Relaxed structures from a DFT study of SiH2F2 adsorbed on Si-terminated tetragonal MoSi2(112)

They can include metastable forms and reference structures, such as a clean host or a free molecule. Learned potentials proposed many of the starting structures, and made any amorphous part.

A slab (F2H2Mo24Si61), relaxed in rev-vdW-DF2 with the first 48 atoms held:
89
Lattice="12.8556 0 0 -3.222 9.6417 0 0 0 25" pbc="T T F"
Si 3.178 3.18 6
Si 9.606 3.18 6
Si -0.039 6.394 6
Si 6.389 6.394 6
Si 3.172 9.608 6
Si 9.6 9.608 6
Si 5.609 2.397 6.673
Si 12.036 2.397 6.673
Si 2.392 5.611 6.673
Si 8.82 5.611 6.673
Si -0.825 8.825 6.673
Si 5.603 8.825 6.673
Mo 1.581 1.583 7.321
Mo 8.009 1.583 7.321
Mo 4.793 4.797 7.321
Mo 11.22 4.797 7.321
Mo 1.576 8.011 7.321
Mo 8.004 8.011 7.321
Si 3.982 0.769 7.968
Si 10.41 0.769 7.968
Si 0.765 3.983 7.968
Si 7.193 3.983 7.968
Si 3.977 7.197 7.968
Si 10.404 7.197 7.968
Si 3.196 3.199 8.641
Si 9.624 3.199 8.641
Si -0.02 6.413 8.641
Si 6.407 6.413 8.641
Si 3.191 9.627 8.641
Si 9.619 9.627 8.641
Mo 5.597 2.385 9.289
Mo 12.024 2.385 9.289
Mo 2.38 5.599 9.289
Mo 8.808 5.599 9.289
Mo -0.836 8.813 9.289
Mo 5.591 8.813 9.289
Si 1.57 1.571 9.937
Si 7.997 1.571 9.937
Si 4.781 4.785 9.937
Si 11.209 4.785 9.937
Si 1.564 7.999 9.937
Si 7.992 7.999 9.937
Si 4 0.787 10.609
Si 10.428 0.787 10.609
Si 0.784 4.001 10.609
Si 7.212 4.001 10.609
Si 3.995 7.215 10.609
Si 10.423 7.215 10.609
Mo 3.189 3.189 11.262
Mo 9.617 3.19 11.262
Mo -0.028 6.403 11.26
Mo 6.4 6.404 11.262
Mo 3.183 9.617 11.259
Mo 9.611 9.617 11.262
Si 2.392 5.618 11.849
Si -0.825 8.832 11.85
Si 5.608 2.404 11.85
Si 12.037 2.403 11.851
Si 8.82 5.618 11.851
Si 5.604 8.831 11.853
Si 1.592 1.571 12.731
Si 8.021 1.572 12.729
Si 4.803 4.785 12.73
Si 11.231 4.785 12.731
Si 1.585 7.997 12.732
Si 8.013 8 12.733
Mo 4.026 0.808 13.166
Mo 10.452 0.809 13.167
Mo 0.809 4.023 13.167
Mo 7.236 4.023 13.167
Mo -2.408 7.236 13.167
Mo 4.019 7.237 13.166
Si 3.223 3.149 13.86
Si 9.649 3.153 13.86
Si 0.006 6.364 13.859
Si 6.432 6.369 13.859
Si 3.216 9.581 13.853
Si 9.645 9.58 13.859
Si -0.61 2.306 14.328
Si 5.827 2.299 14.326
Si 2.606 5.514 14.323
Si 9.029 5.521 14.328
Si -0.604 8.727 14.325
Si 5.806 8.739 14.334
F 1.398 7.37 17.129
F 2.904 9.475 17.133
H 3.892 7.181 17.32
Si 2.736 8.002 17.741
H 2.551 8.133 19.204

A slab (F2H2Mo24Si61), relaxed in rev-vdW-DF2 with the first 48 atoms held:
89
Lattice="12.8556 0 0 -3.222 9.6417 0 0 0 25" pbc="T T F"
Si 3.178 3.18 6
Si 9.606 3.18 6
Si -0.039 6.394 6
Si 6.389 6.394 6
Si 3.172 9.608 6
Si 9.6 9.608 6
Si 5.609 2.397 6.673
Si 12.036 2.397 6.673
Si 2.392 5.611 6.673
Si 8.82 5.611 6.673
Si -0.825 8.825 6.673
Si 5.603 8.825 6.673
Mo 1.581 1.583 7.321
Mo 8.009 1.583 7.321
Mo 4.793 4.797 7.321
Mo 11.22 4.797 7.321
Mo 1.576 8.011 7.321
Mo 8.004 8.011 7.321
Si 3.982 0.769 7.968
Si 10.41 0.769 7.968
Si 0.765 3.983 7.968
Si 7.193 3.983 7.968
Si 3.977 7.197 7.968
Si 10.404 7.197 7.968
Si 3.196 3.199 8.641
Si 9.624 3.199 8.641
Si -0.02 6.413 8.641
Si 6.407 6.413 8.641
Si 3.191 9.627 8.641
Si 9.619 9.627 8.641
Mo 5.597 2.385 9.289
Mo 12.024 2.385 9.289
Mo 2.38 5.599 9.289
Mo 8.808 5.599 9.289
Mo -0.836 8.813 9.289
Mo 5.591 8.813 9.289
Si 1.57 1.571 9.937
Si 7.997 1.571 9.937
Si 4.781 4.785 9.937
Si 11.209 4.785 9.937
Si 1.564 7.999 9.937
Si 7.992 7.999 9.937
Si 4 0.787 10.609
Si 10.428 0.787 10.609
Si 0.784 4.001 10.609
Si 7.212 4.001 10.609
Si 3.995 7.215 10.609
Si 10.423 7.215 10.609
Mo 3.189 3.189 11.262
Mo 9.617 3.189 11.262
Mo -0.027 6.403 11.264
Mo 6.4 6.403 11.264
Mo 3.183 9.617 11.262
Mo 9.611 9.617 11.262
Si 5.608 2.404 11.85
Si 8.818 5.619 11.848
Si -0.825 8.832 11.847
Si 12.036 2.403 11.852
Si 2.392 5.617 11.851
Si 5.604 8.831 11.851
Si 1.593 1.573 12.728
Si 8.018 1.571 12.729
Si 4.803 4.786 12.732
Si 11.232 4.784 12.726
Si 1.587 7.998 12.73
Si 8.014 7.999 12.733
Mo 4.025 0.808 13.167
Mo 10.453 0.808 13.165
Mo 0.807 4.022 13.168
Mo 7.236 4.021 13.167
Mo -2.409 7.235 13.161
Mo 4.019 7.236 13.167
Si 9.649 3.146 13.86
Si 3.221 3.152 13.861
Si 0.001 6.364 13.865
Si 6.434 6.367 13.863
Si 3.215 9.58 13.86
Si 9.647 9.579 13.856
Si -0.607 2.301 14.331
Si 5.817 2.307 14.327
Si 2.6 5.522 14.327
Si 9.046 5.505 14.317
Si -0.612 8.73 14.32
Si 5.806 8.74 14.329
H 8.423 8.435 16.422
F -2.127 7.895 17.267
H 8.892 6.198 17.447
Si 9.154 7.657 17.452
F 8.757 8.235 18.889

A slab (F2H2Mo24Si61), relaxed in rev-vdW-DF2 with the first 48 atoms held:
89
Lattice="12.8556 0 0 -3.222 9.6417 0 0 0 25" pbc="T T F"
Si 3.178 3.18 6
Si 9.606 3.18 6
Si -0.039 6.394 6
Si 6.389 6.394 6
Si 3.172 9.608 6
Si 9.6 9.608 6
Si 5.609 2.397 6.673
Si 12.036 2.397 6.673
Si 2.392 5.611 6.673
Si 8.82 5.611 6.673
Si -0.825 8.825 6.673
Si 5.603 8.825 6.673
Mo 1.581 1.583 7.321
Mo 8.009 1.583 7.321
Mo 4.793 4.797 7.321
Mo 11.22 4.797 7.321
Mo 1.576 8.011 7.321
Mo 8.004 8.011 7.321
Si 3.982 0.769 7.968
Si 10.41 0.769 7.968
Si 0.765 3.983 7.968
Si 7.193 3.983 7.968
Si 3.977 7.197 7.968
Si 10.404 7.197 7.968
Si 3.196 3.199 8.641
Si 9.624 3.199 8.641
Si -0.02 6.413 8.641
Si 6.407 6.413 8.641
Si 3.191 9.627 8.641
Si 9.619 9.627 8.641
Mo 5.597 2.385 9.289
Mo 12.024 2.385 9.289
Mo 2.38 5.599 9.289
Mo 8.808 5.599 9.289
Mo -0.836 8.813 9.289
Mo 5.591 8.813 9.289
Si 1.57 1.571 9.937
Si 7.997 1.571 9.937
Si 4.781 4.785 9.937
Si 11.209 4.785 9.937
Si 1.564 7.999 9.937
Si 7.992 7.999 9.937
Si 4 0.787 10.609
Si 10.428 0.787 10.609
Si 0.784 4.001 10.609
Si 7.212 4.001 10.609
Si 3.995 7.215 10.609
Si 10.423 7.215 10.609
Mo 3.189 3.189 11.264
Mo 9.617 3.189 11.262
Mo -0.027 6.404 11.265
Mo 6.399 6.403 11.261
Mo 3.183 9.617 11.262
Mo 9.611 9.617 11.263
Si 2.39 5.62 11.844
Si -0.824 8.831 11.845
Si 5.61 2.402 11.852
Si 12.035 2.404 11.851
Si 8.819 5.617 11.851
Si 5.604 8.831 11.851
Si 1.589 1.572 12.727
Si 8.02 1.572 12.73
Si 4.806 4.784 12.726
Si 11.23 4.786 12.731
Si 1.588 8 12.734
Si 8.012 7.998 12.732
Mo 4.024 0.808 13.167
Mo 10.452 0.808 13.168
Mo 0.807 4.021 13.166
Mo 7.235 4.022 13.168
Mo -2.41 7.236 13.165
Mo 4.021 7.236 13.165
Si 3.219 3.145 13.863
Si 9.649 3.152 13.86
Si 0.003 6.366 13.866
Si 6.433 6.366 13.859
Si 3.218 9.582 13.857
Si 9.641 9.581 13.861
Si -0.61 2.309 14.328
Si 5.816 2.306 14.333
Si 2.615 5.508 14.309
Si 9.031 5.52 14.328
Si -0.633 8.744 14.314
Si 5.812 8.733 14.331
H 2.152 8.51 16.505
F 1.927 6.202 17.463
F -0.07 7.84 17.454
Si 1.522 7.746 17.607
H 1.88 8.19 18.973

A slab (F2H2Mo24Si61), relaxed in rev-vdW-DF2 with the first 48 atoms held:
89
Lattice="12.8556 0 0 -3.222 9.6417 0 0 0 25" pbc="T T F"
Si 3.178 3.18 6
Si 9.606 3.18 6
Si -0.039 6.394 6
Si 6.389 6.394 6
Si 3.172 9.608 6
Si 9.6 9.608 6
Si 5.609 2.397 6.673
Si 12.036 2.397 6.673
Si 2.392 5.611 6.673
Si 8.82 5.611 6.673
Si -0.825 8.825 6.673
Si 5.603 8.825 6.673
Mo 1.581 1.583 7.321
Mo 8.009 1.583 7.321
Mo 4.793 4.797 7.321
Mo 11.22 4.797 7.321
Mo 1.576 8.011 7.321
Mo 8.004 8.011 7.321
Si 3.982 0.769 7.968
Si 10.41 0.769 7.968
Si 0.765 3.983 7.968
Si 7.193 3.983 7.968
Si 3.977 7.197 7.968
Si 10.404 7.197 7.968
Si 3.196 3.199 8.641
Si 9.624 3.199 8.641
Si -0.02 6.413 8.641
Si 6.407 6.413 8.641
Si 3.191 9.627 8.641
Si 9.619 9.627 8.641
Mo 5.597 2.385 9.289
Mo 12.024 2.385 9.289
Mo 2.38 5.599 9.289
Mo 8.808 5.599 9.289
Mo -0.836 8.813 9.289
Mo 5.591 8.813 9.289
Si 1.57 1.571 9.937
Si 7.997 1.571 9.937
Si 4.781 4.785 9.937
Si 11.209 4.785 9.937
Si 1.564 7.999 9.937
Si 7.992 7.999 9.937
Si 4 0.787 10.609
Si 10.428 0.787 10.609
Si 0.784 4.001 10.609
Si 7.212 4.001 10.609
Si 3.995 7.215 10.609
Si 10.423 7.215 10.609
Mo 3.189 3.189 11.262
Mo 9.617 3.189 11.263
Mo -0.028 6.403 11.263
Mo 6.4 6.404 11.264
Mo 3.183 9.617 11.262
Mo 9.611 9.617 11.262
Si 8.817 5.62 11.843
Si -0.824 8.833 11.847
Si 5.608 2.404 11.85
Si 12.037 2.402 11.853
Si 2.392 5.617 11.851
Si 5.604 8.83 11.852
Si 1.592 1.573 12.729
Si 8.018 1.57 12.728
Si 4.803 4.786 12.732
Si 11.234 4.784 12.724
Si 1.587 7.998 12.73
Si 8.013 8 12.735
Mo 4.024 0.808 13.168
Mo 10.453 0.808 13.166
Mo 0.807 4.021 13.168
Mo 7.235 4.021 13.166
Mo -2.408 7.236 13.163
Mo 4.019 7.236 13.167
Si 9.648 3.145 13.862
Si 3.221 3.152 13.86
Si 0.002 6.363 13.863
Si 6.433 6.366 13.864
Si 3.215 9.58 13.86
Si 9.647 9.581 13.855
Si -0.61 2.304 14.334
Si 5.82 2.306 14.327
Si 2.602 5.521 14.329
Si 9.048 5.505 14.306
Si -0.61 8.728 14.32
Si 5.804 8.739 14.331
H 8.317 8.448 16.41
F -2.231 8.11 17.345
F 8.823 6.259 17.529
Si 9.058 7.845 17.543
H 8.675 8.349 18.881

A slab (F2H2Mo24Si61), relaxed in rev-vdW-DF2 with the first 48 atoms held:
89
Lattice="12.8556 0 0 -3.222 9.6417 0 0 0 25" pbc="T T F"
Si 3.178 3.18 6
Si 9.606 3.18 6
Si -0.039 6.394 6
Si 6.389 6.394 6
Si 3.172 9.608 6
Si 9.6 9.608 6
Si 5.609 2.397 6.673
Si 12.036 2.397 6.673
Si 2.392 5.611 6.673
Si 8.82 5.611 6.673
Si -0.825 8.825 6.673
Si 5.603 8.825 6.673
Mo 1.581 1.583 7.321
Mo 8.009 1.583 7.321
Mo 4.793 4.797 7.321
Mo 11.22 4.797 7.321
Mo 1.576 8.011 7.321
Mo 8.004 8.011 7.321
Si 3.982 0.769 7.968
Si 10.41 0.769 7.968
Si 0.765 3.983 7.968
Si 7.193 3.983 7.968
Si 3.977 7.197 7.968
Si 10.404 7.197 7.968
Si 3.196 3.199 8.641
Si 9.624 3.199 8.641
Si -0.02 6.413 8.641
Si 6.407 6.413 8.641
Si 3.191 9.627 8.641
Si 9.619 9.627 8.641
Mo 5.597 2.385 9.289
Mo 12.024 2.385 9.289
Mo 2.38 5.599 9.289
Mo 8.808 5.599 9.289
Mo -0.836 8.813 9.289
Mo 5.591 8.813 9.289
Si 1.57 1.571 9.937
Si 7.997 1.571 9.937
Si 4.781 4.785 9.937
Si 11.209 4.785 9.937
Si 1.564 7.999 9.937
Si 7.992 7.999 9.937
Si 4 0.787 10.609
Si 10.428 0.787 10.609
Si 0.784 4.001 10.609
Si 7.212 4.001 10.609
Si 3.995 7.215 10.609
Si 10.423 7.215 10.609
Mo 3.189 3.189 11.263
Mo 9.616 3.189 11.262
Mo -0.028 6.404 11.264
Mo 6.4 6.403 11.263
Mo 3.183 9.617 11.262
Mo 9.611 9.617 11.262
Si 2.389 5.62 11.843
Si 5.604 8.833 11.847
Si 5.609 2.402 11.853
Si 12.036 2.404 11.85
Si 8.82 5.617 11.851
Si -0.824 8.83 11.852
Si 1.591 1.57 12.728
Si 8.02 1.573 12.729
Si 4.806 4.784 12.724
Si 11.231 4.785 12.732
Si 1.585 8 12.735
Si 8.015 7.998 12.73
Mo 4.025 0.808 13.166
Mo 10.452 0.808 13.168
Mo 0.807 4.021 13.166
Mo 7.235 4.021 13.168
Mo -2.409 7.236 13.167
Mo 4.02 7.236 13.163
Si 3.22 3.144 13.862
Si 9.649 3.152 13.86
Si 0.005 6.366 13.864
Si 6.43 6.363 13.863
Si 3.219 9.581 13.855
Si 9.643 9.58 13.86
Si -0.607 2.306 14.327
Si 5.818 2.304 14.334
Si 2.62 5.504 14.306
Si 9.03 5.52 14.329
Si -0.622 8.738 14.331
Si 5.818 8.727 14.32
H 1.926 8.455 16.427
F 4.23 8.055 17.349
F 2.389 6.242 17.517
Si 2.658 7.822 17.549
H 2.291 8.317 18.895
